Relaxed surfaces of AlLiTe2 (P-4m2)

Miller indices refer to the conventional cell with roughly a = 4.3 Å, c = 6.4 Å. A slab's termination, or an adsorbate's site, needn't be the most stable one. Unless it was free, the lattice is the bulk crystal's, which may come from another functional.

A (001) slab (4 Al, 4 Li and 8 Te atoms), relaxed in r2SCAN+rVV10:
16
Lattice="6.0006 0 0 0 6.0006 0 0 0 27.275" pbc="T T F"
Li 3 0 7.766
Te 4.654 1.654 8.804
Te 1.347 4.347 8.804
Al 0 0 10.377
Al 3 3 10.377
Te 1.525 1.476 11.947
Te 4.476 4.525 11.947
Li 0 3 13.592
Li 3 0 13.683
Te 4.525 1.525 15.328
Te 1.476 4.476 15.328
Al 0 0 16.898
Al 3 3 16.898
Te 1.654 1.347 18.471
Te 4.347 4.654 18.471
Li 0 3 19.509

A (112) slab (7 Al, 7 Li and 14 Te atoms), relaxed in r2SCAN+rVV10:
28
Lattice="6.0006 0 0 0 8.8518 0 0 0 27.5788" pbc="T T F"
Te 1.664 0.161 6.791
Te 1.328 4.777 7.138
Li 2.838 2.497 7.353
Al 2.614 6.937 7.748
Li 0.199 0.417 9.099
Te 4.532 2.599 9.425
Al 0.013 4.75 9.409
Te 4.614 7.001 9.4
Te 1.559 4.91 11.541
Te 1.496 0.584 11.592
Al 3.032 2.721 11.589
Li 3.036 7.204 11.617
Te 4.54 2.88 13.737
Al 0.039 0.716 13.789
Li 0.046 5.142 13.789
Te 4.54 7.404 13.842
Te 1.496 0.848 15.987
Li 3.036 3.081 15.961
Te 1.559 5.374 16.038
Al 3.032 7.563 15.99
Te 4.614 3.283 18.179
Al 0.013 5.534 18.17
Te 4.532 7.686 18.154
Li 0.199 1.015 18.48
Al 2.614 3.347 19.83
Li 2.838 7.788 20.226
Te 1.328 5.507 20.441
Te 1.664 1.271 20.788

A (100) slab (8 Al, 8 Li and 16 Te atoms), relaxed in r2SCAN+rVV10:
32
Lattice="6.5075 0 0 0 8.4862 0 0 0 31.2323" pbc="T T F"
Te 1.802 7.335 7.034
Li 2.196 1.054 8.584
Al 0.086 6.762 8.745
Te 5.313 4.467 8.936
Li 3.332 6.442 9.094
Te 4.942 0.231 9.465
Te 1.655 2.227 11.201
Al 6.493 4.305 11.229
Te 1.489 6.524 11.303
Al 6.453 0.239 11.551
Li 3.245 2.242 13.433
Te 4.999 4.326 13.389
Li 3.352 6.488 13.405
Te 4.968 0.152 13.689
Al 0.071 4.364 15.492
Te 1.643 6.487 15.573
Al 0.071 0.12 15.74
Te 1.643 2.244 15.659
Te 4.968 4.395 17.543
Te 4.999 0.083 17.843
Li 3.352 2.245 17.827
Li 3.245 6.485 17.799
Al 6.453 4.482 19.682
Te 1.489 2.281 19.93
Al 6.493 0.062 20.003
Te 1.655 6.47 20.032
Te 4.942 4.474 21.767
Li 3.332 2.199 22.138
Te 5.313 0.224 22.296
Al 0.086 2.519 22.488
Li 2.196 5.298 22.648
Te 1.802 3.092 24.198

A (212) slab (7 Al, 7 Li and 14 Te atoms), relaxed in r2SCAN+rVV10 with the first 12 atoms held:
28
Lattice="7.7686 0 0 -2.3175 9.2004 0 0 0 24.9146" pbc="T T F"
Li 7.018 0.789 10.408
Te 0.664 3.103 10.44
Te 4.444 1.119 11.196
Al 0.816 8.033 11.228
Li 4.7 6.076 12.048
Te -1.653 8.389 12.079
Te 2.127 6.406 12.836
Al 0.816 4.119 12.867
Li 4.7 2.162 13.687
Te 6.115 4.476 13.718
Al 0.816 0.206 14.506
Te 2.127 2.493 14.475
Te 2.58 2.503 7.061
Li -0.477 9.163 7.525
Te 4.602 8.988 7.826
Li 0.6 4.243 7.955
Al 3.49 6.968 8.698
Te 0.861 7.017 8.788
Al 3.138 2.824 9.501
Te 4.79 4.927 9.6
Li 2.247 7.334 15.383
Te 6.184 0.62 15.464
Al -0.503 2.923 15.62
Al 6.16 5.889 16.29
Te -0.205 8.082 16.303
Li 2.33 3.9 16.982
Te 3.801 6.045 17.116
Te -0.288 4.157 17.803

A (113) slab (14 Al, 14 Li and 28 Te atoms), relaxed in r2SCAN+rVV10 with the first 22 atoms held:
56
Lattice="11.5051 0 0 -3.1297 11.586 0 0 0 26.565" pbc="T T F"
Te 8.041 0.618 11.136
Te 6.477 6.411 11.136
Al 8.926 5.519 11.525
Al 7.362 11.312 11.525
Te 0.654 1.73 11.914
Te -0.911 7.523 11.914
Li 3.174 0.857 12.404
Li 1.609 6.65 12.404
Te 4.912 2.881 12.894
Te 3.347 8.674 12.894
Al 7.362 1.989 13.283
Al 5.797 7.782 13.283
Te 9.029 3.993 13.671
Te 7.464 9.786 13.671
Li 0.044 3.12 14.161
Li -1.521 8.913 14.161
Te 1.782 5.143 14.651
Te 0.217 10.936 14.651
Al 4.232 4.251 15.04
Al 2.667 10.044 15.04
Te 7.464 0.462 15.429
Te 5.899 6.255 15.429
Te 1.318 2.096 7.572
Te -0.468 7.932 7.572
Li -1.554 10.931 7.636
Te 5.511 3.048 8.142
Te 3.798 8.784 8.052
Al 1.859 7.314 8.539
Al 3.595 1.589 8.656
Li 6.157 7.948 8.965
Li 7.878 2.309 9.085
Te 9.617 4.36 9.269
Te 7.973 10.012 9.313
Al 0.432 3.301 9.778
Al -1.151 9.028 9.822
Te 2.216 5.26 10.117
Te 0.649 11.028 10.141
Li 3.288 10.07 10.437
Li 4.84 4.316 10.486
Li 8.374 5.214 16.118
Li 6.804 11.079 16.084
Te -1.353 7.383 16.422
Te 0.24 1.614 16.45
Al 1.208 6.562 16.738
Al 2.769 0.82 16.792
Te 4.259 2.897 17.295
Te 2.758 8.615 17.253
Li 6.85 2.066 17.497
Li 5.298 7.665 17.599
Al -2.254 9.337 17.909
Al -0.515 3.563 18.021
Te 6.859 9.636 18.426
Te 8.575 3.85 18.5
Li 0.601 8.387 18.942
Te 1.185 5.272 18.987
Te -0.538 10.913 18.995

A (213) slab (16 Al, 16 Li and 32 Te atoms), relaxed in r2SCAN+rVV10 with the first 24 atoms held:
64
Lattice="9.4878 0 0 -3.7951 17.2921 0 0 0 25.6857" pbc="T T F"
Li 6.641 3.173 11.016
Al 5.693 7.496 11.016
Li 4.744 11.819 11.016
Al 3.795 16.142 11.016
Te 7.59 5.694 11.332
Te 5.693 14.34 11.332
Te 8.539 1.277 11.415
Te 6.641 9.923 11.415
Al 3.795 0.1 12.445
Li 2.846 4.423 12.445
Al 1.898 8.746 12.445
Li 0.949 13.069 12.445
Te 4.744 2.527 12.843
Te 3.795 6.944 12.761
Te 2.846 11.173 12.843
Te 1.898 15.59 12.761
Al 0 1.349 13.873
Li -0.949 5.672 13.873
Al -1.898 9.995 13.873
Li -2.846 14.318 13.873
Te 0 8.193 14.189
Te -1.898 16.839 14.189
Te 0.949 3.776 14.271
Te -0.949 12.422 14.271
Te -2.16 15.154 7.005
Li 4.989 14.227 7.655
Li 4.556 0.523 8.273
Te 5.697 3.042 8.349
Te 3.702 11.833 8.298
Li 3.192 9.232 8.44
Te 5.021 7.253 8.503
Te 2.878 15.957 8.531
Al 4.112 4.846 8.869
Al 2.002 13.566 8.942
Al -1.938 15.128 9.485
Li -0.995 10.518 9.584
Te 1.733 4.173 9.745
Te 1.008 8.677 9.925
Te -0.23 13.038 10.019
Te 2.707 0.212 10.145
Al 0.323 6.234 10.198
Al 5.528 2.781 15.285
Al 3.832 11.382 15.285
Li 2.808 15.587 15.286
Li 4.659 7.174 15.384
Te 6.619 5.123 15.737
Te 5.809 9.599 15.728
Te 4.685 13.78 15.658
Te 7.63 1.061 15.753
Al 8.587 3.571 16.279
Li 6.594 12.152 16.437
Li 1.181 8.333 16.654
Al 0.26 12.414 16.717
Li -1.036 17.078 16.837
Al 2.254 4.031 16.928
Te 0.896 14.93 17.123
Te 2.915 6.421 17.198
Te 2.185 10.773 17.206
Te 4.03 2.171 17.267
Li 9.112 0.856 18.206
Te 0.225 3.547 18.539
Al -1.257 14.59 18.501
Te -1.469 12.068 18.7
Te -2.334 16.636 19.317

A (111) slab (12 Al, 12 Li and 24 Te atoms), relaxed in r2SCAN+rVV10 with the first 22 atoms held:
48
Lattice="7.7686 0 0 3.1336 11.0701 0 0 0 30.608" pbc="T T F"
Te 6.762 1.205 11.872
Te 4.444 6.74 11.872
Al 3.134 4.565 12.579
Al 8.585 10.1 12.579
Te 8.433 5.157 13.287
Te 6.115 10.692 13.287
Li 7.018 2.938 13.942
Li 4.7 8.473 13.942
Te 4.444 3.487 14.597
Te 9.895 9.022 14.597
Al 3.134 1.312 15.304
Al 8.585 6.847 15.304
Te 0.664 1.905 16.011
Te 6.115 7.44 16.011
Li 4.7 5.221 16.666
Li 10.151 10.756 16.666
Te 4.444 0.234 17.321
Te 2.127 5.769 17.321
Al 8.585 3.594 18.029
Al 6.267 9.129 18.029
Te 6.115 4.187 18.736
Te 3.798 9.722 18.736
Te 2.519 6.749 7.507
Li 8.354 8.746 7.656
Te 5.435 0.684 7.806
Li 1.587 4.442 8.537
Te 6.716 4.508 8.899
Te 4.659 9.912 9.175
Al 10.02 10.686 9.597
Al 5.412 2.527 9.702
Al 3.329 7.688 9.697
Te 2.938 2.986 10.497
Te 8.585 8.52 10.531
Li 6.954 5.98 11.076
Li 1.735 0.668 11.176
Li 2.295 7.414 19.429
Li 4.751 1.905 19.496
Te 2.115 2.585 20.06
Te 7.341 8.018 20.125
Al 0.618 0.575 20.87
Al 6.236 5.547 20.972
Al 4.865 8.578 21.076
Te 3.73 6.314 21.448
Te 6.031 0.962 21.611
Li 1.761 4.343 22.148
Li 7.71 9.913 22.228
Te 5.018 10.41 22.82
Te 7.407 5.458 23.14

A (113) slab (14 Al, 14 Li and 28 Te atoms), relaxed in r2SCAN+rVV10:
56
Lattice="6.0006 0 0 0 22.2139 0 0 0 26.565" pbc="T T F"
Li 0.124 0.091 7.471
Te 4.241 1.9 7.537
Te 1.361 12.774 7.571
Te 1.615 17.074 8.029
Te 4.635 6.091 8.054
Al 5.589 3.891 8.594
Al 2.529 14.8 8.559
Li 5.923 8.247 9.056
Li 2.973 19.017 9.11
Te 4.333 10.411 9.278
Te 1.577 21.384 9.434
Al 5.961 12.405 9.716
Al 3.014 1.347 9.816
Te 1.6 3.552 10.195
Te 4.567 14.645 10.182
Li 3.206 5.891 10.426
Li 0.205 16.85 10.354
Te 1.545 7.944 11.153
Te 4.63 18.999 11.182
Al 3.043 10.089 11.515
Al 0.043 21.153 11.618
Te 4.582 1.111 11.901
Te 1.49 12.193 11.898
Li 3.059 14.334 12.397
Li 0.053 3.373 12.459
Te 1.575 16.592 12.836
Te 4.496 5.517 12.854
Al 0.031 7.625 13.283
Al 3.05 18.732 13.283
Te 4.496 9.733 13.711
Te 1.575 20.873 13.729
Li 0.053 11.878 14.107
Li 3.059 0.916 14.168
Te 1.49 3.058 14.667
Te 4.582 14.14 14.664
Al 0.043 16.311 14.947
Al 3.043 5.162 15.05
Te 1.545 7.307 15.412
Te 4.63 18.465 15.383
Li 3.206 9.359 16.139
Li 0.205 20.615 16.211
Te 4.567 0.606 16.383
Te 1.6 11.699 16.37
Al 3.014 13.904 16.749
Al 5.961 2.846 16.849
Te 1.577 16.081 17.131
Te 4.333 4.84 17.287
Li 5.923 7.004 17.509
Li 2.973 18.448 17.455
Al 2.529 0.451 18.006
Al 5.589 11.359 17.971
Te 4.635 9.16 18.511
Te 1.615 20.39 18.536
Te 1.361 2.476 18.994
Te 4.241 13.351 19.028
Li 0.124 15.16 19.094

A (113) slab (7 Al, 7 Li and 14 Te atoms), relaxed in r2SCAN+rVV10 with the first 10 atoms held:
28
Lattice="6.0006 0 0 3.0003 11.107 0 0 0 26.075" pbc="T T F"
Al 3 10.057 11.035
Te 4.5 1.082 11.424
Li 6.001 3.288 11.914
Te 4.5 5.493 12.404
Al 6.001 7.625 12.792
Te 4.5 9.758 13.181
Li 3 0.856 13.671
Te 1.5 3.062 14.161
Al 3 5.194 14.55
Te 7.501 7.326 14.939
Te 4.368 1.652 7.139
Te 4.653 5.987 7.648
Al 5.509 3.703 8.127
Li 5.912 8.147 8.555
Te 4.341 10.354 8.835
Al 2.931 1.284 9.244
Te 1.562 3.51 9.751
Li 3.118 5.769 9.852
Te 7.541 7.889 10.709
Li 3.125 9.422 15.522
Te 4.458 0.659 16.074
Al 5.989 2.922 16.237
Te 4.411 4.929 16.811
Li 5.927 7.2 17.052
Al 2.3 0.235 17.477
Te 4.375 9.13 18.016
Li 3.872 2.74 18.261
Te 1.198 2.343 18.543

A (210) slab (14 Al, 14 Li and 28 Te atoms), relaxed in r2SCAN+rVV10 with the first 20 atoms held:
56
Lattice="9.4878 0 0 0 13.015 0 0 0 27.543" pbc="T T F"
Al 5.693 0 11.874
Te 0.949 1.564 11.874
Al 5.693 6.507 11.874
Te 0.949 8.072 11.874
Li 8.539 3.254 12.823
Te 3.795 4.943 12.823
Li 8.539 9.761 12.823
Te 3.795 11.451 12.823
Al 1.898 0 13.771
Te 6.641 1.564 13.771
Al 1.898 6.507 13.771
Te 6.641 8.072 13.771
Li 4.744 3.254 14.72
Te 0 4.943 14.72
Li 4.744 9.761 14.72
Te 0 11.451 14.72
Al 7.59 0 15.669
Te 2.846 1.564 15.669
Al 7.59 6.507 15.669
Te 2.846 8.072 15.669
Te 4.734 10.722 6.812
Li 1.848 9.401 7.297
Te 8.734 8.222 7.857
Te 9.093 1.578 8.013
Li 6.867 10.111 8.395
Al 3.885 12.244 8.552
Te 1.724 5.098 8.857
Li 6.96 2.817 8.958
Te 1.619 11.282 9.254
Li 1.878 2.408 9.423
Al 9.195 6.569 9.669
Te 4.698 1.385 9.81
Te 4.801 7.984 9.95
Al 9.335 0.065 10.005
Al 2.844 6.464 10.644
Te 7.471 4.911 10.819
Te 7.47 11.389 10.883
Li 2.967 9.736 10.972
Li 0.829 3.229 16.571
Te 5.813 4.881 16.66
Te 5.812 11.419 16.724
Al 0.952 12.972 16.899
Al 3.948 6.572 17.538
Te 8.482 1.477 17.593
Te 8.585 7.893 17.732
Al 4.088 0.061 17.874
Li 1.917 8.916 18.12
Te 2.176 4.775 18.289
Li 6.323 9.325 18.585
Te 2.071 11.605 18.686
Al 9.398 5.736 18.991
Li 6.416 3.603 19.148
Te 4.19 8.086 19.53
Te 4.549 1.714 19.686
Li 1.947 2.894 20.246
Te 8.549 4.215 20.731

A (210) slab (20 Al, 20 Li and 40 Te atoms), relaxed in r2SCAN+rVV10 with the first 20 atoms held:
80
Lattice="9.4878 0 0 0 13.015 0 0 0 33.2357" pbc="T T F"
Li 4.744 3.254 14.72
Te 0 4.943 14.72
Li 4.744 9.761 14.72
Te 0 11.451 14.72
Al 7.59 0 15.669
Te 2.846 1.564 15.669
Al 7.59 6.507 15.669
Te 2.846 8.072 15.669
Li 0.949 3.254 16.618
Te 5.693 4.943 16.618
Li 0.949 9.761 16.618
Te 5.693 11.451 16.618
Al 3.795 0 17.567
Te 8.539 1.564 17.567
Al 3.795 6.507 17.567
Te 8.539 8.072 17.567
Li 6.641 3.254 18.515
Te 1.898 4.943 18.515
Li 6.641 9.761 18.515
Te 1.898 11.451 18.515
Te 4.588 10.865 6.775
Li 1.842 9.598 7.274
Te 8.76 8.313 7.836
Te 9.127 1.691 8.068
Li 6.7 10.043 8.34
Te 1.842 5.175 8.646
Al 3.775 12.313 8.597
Li 6.88 2.793 8.907
Te 1.558 11.315 9.396
Li 1.84 2.568 9.522
Al 9.246 6.519 9.499
Te 4.583 1.479 9.827
Te 4.863 8.161 10.009
Al 9.306 0.165 10.056
Al 2.922 6.525 10.494
Te 7.462 4.952 10.693
Te 7.34 11.516 10.755
Li 2.903 9.75 11.109
Te 0.943 7.872 11.776
Al 5.577 0.072 11.858
Al 5.853 6.652 11.875
Te 0.936 1.629 11.977
Te 3.783 5.04 12.613
Li 8.57 9.963 12.606
Li 8.496 3.361 12.699
Te 3.774 11.503 12.926
Al 1.862 0.045 13.787
Te 6.643 1.592 13.756
Al 1.887 6.498 13.825
Te 6.794 8.149 13.796
Te 4.591 1.641 19.44
Al 0.036 6.553 19.449
Al 0.01 13.005 19.411
Te 4.742 8.1 19.48
Te 7.611 4.995 20.31
Li 2.889 9.868 20.536
Li 2.815 3.456 20.63
Te 7.602 11.547 20.622
Te 0.961 8.136 21.259
Al 5.532 0.144 21.361
Al 5.809 6.58 21.378
Te 0.955 1.364 21.459
Li 8.483 3.243 22.127
Te 4.046 5.009 22.48
Te 3.924 11.459 22.543
Al 8.463 0.017 22.742
Te 6.522 1.654 23.226
Al 2.08 6.673 23.179
Te 6.802 7.987 23.409
Al 2.139 0.012 23.737
Li 0.058 9.075 23.714
Te 0.339 4.807 23.84
Li 4.505 9.301 24.328
Al 7.611 5.806 24.639
Te 0.056 11.683 24.59
Li 4.686 3.536 24.896
Te 2.259 8.199 25.168
Te 2.625 1.805 25.399
Li 0.055 3.091 25.962
Te 6.798 4.357 26.461

A (310) slab (16 Al, 16 Li and 32 Te atoms), relaxed in r2SCAN+rVV10 with the first 20 atoms held:
64
Lattice="13.015 0 0 0 13.4178 0 0 0 24.9943" pbc="T T F"
Te 4.943 2.013 11.155
Te 11.451 2.013 11.155
Te 1.564 8.722 11.155
Te 8.072 8.722 11.155
Li 3.254 0 11.826
Li 9.761 0 11.826
Al 0 6.709 11.826
Al 6.507 6.709 11.826
Te 1.564 4.696 12.497
Te 8.072 4.696 12.497
Te 4.943 11.405 12.497
Te 11.451 11.405 12.497
Al 0 2.684 13.168
Al 6.507 2.684 13.168
Li 3.254 9.392 13.168
Li 9.761 9.392 13.168
Te 1.564 0.671 13.839
Te 8.072 0.671 13.839
Te 4.943 7.38 13.839
Te 11.451 7.38 13.839
Te 1.662 7.064 6.672
Te 4.928 1.703 7.345
Li 9.757 11.814 7.849
Te 1.42 3.231 8.089
Li 3.835 12.609 8.079
Al 0.432 5.65 8.196
Te 11.742 10.188 8.215
Te 4.949 10.17 8.333
Te 8.245 3.201 8.561
Li 2.986 8.263 8.724
Al 5.737 3.693 8.992
Al 6.731 1.139 9.127
Li 10.07 8.403 9.237
Al 0.437 1.503 9.658
Te 4.948 6.068 9.709
Te 1.618 12.676 9.716
Te 11.452 6.098 9.812
Te 8.111 12.521 9.815
Li 3.012 4.107 10.289
Al 6.323 10.615 10.39
Al 12.905 10.691 10.416
Li 9.815 4.076 10.519
Li 3.308 5.316 14.475
Al 6.398 12.12 14.578
Al 12.831 12.195 14.604
Li 9.519 5.286 14.705
Te 4.945 3.294 15.182
Te 1.604 10.289 15.179
Te 11.455 3.325 15.285
Al 6.945 7.89 15.337
Te 8.126 10.134 15.278
Li 3.562 0.989 15.757
Al 0.223 8.253 15.868
Al 12.244 5.699 16.002
Li 9.493 1.13 16.27
Te 1.738 6.191 16.433
Te 11.456 12.64 16.661
Al 6.94 3.742 16.798
Te 5.234 12.622 16.78
Te 7.927 6.162 16.905
Li 10.343 10.201 16.915
Li 3.249 10.996 17.145
Te 11.435 7.689 17.649
Te 8.169 2.329 18.322

A (213) slab (8 Al, 8 Li and 16 Te atoms), relaxed in r2SCAN+rVV10 with the first 13 atoms held:
32
Lattice="8.8518 0 0 2.0339 9.2673 0 0 0 24.6556" pbc="T T F"
Te 4.917 2.806 10.302
Te 9.435 2.786 10.385
Al 2.75 7.167 11.415
Li 7.176 7.167 11.415
Te 4.917 8.634 11.731
Te 9.435 8.614 11.813
Li 5.142 3.728 12.843
Al 9.568 3.728 12.843
Te 2.883 5.195 13.159
Te 7.401 5.175 13.241
Li 3.108 0.289 14.271
Al 7.534 0.289 14.271
Te 0.849 1.756 14.587
Te 7.004 0.49 7.105
Li 2.546 8.569 7.347
Te 2.752 0.783 7.408
Al 6.91 8.669 7.715
Te 6.966 6.184 8.538
Li 9.304 4.771 8.704
Te 2.599 6.36 8.84
Al 4.748 5.072 9.225
Li 7.253 1.226 9.823
Al 2.686 1.341 10.008
Te 5.35 1.727 14.574
Al 7.444 6.316 15.713
Te 5.202 7.456 15.789
Li 2.977 6.028 16.063
Te 9.608 7.751 16.121
Al 5.366 3.385 16.626
Li 0.883 2.873 17.04
Te 7.534 4.397 17.527
Te 3.231 3.886 17.754
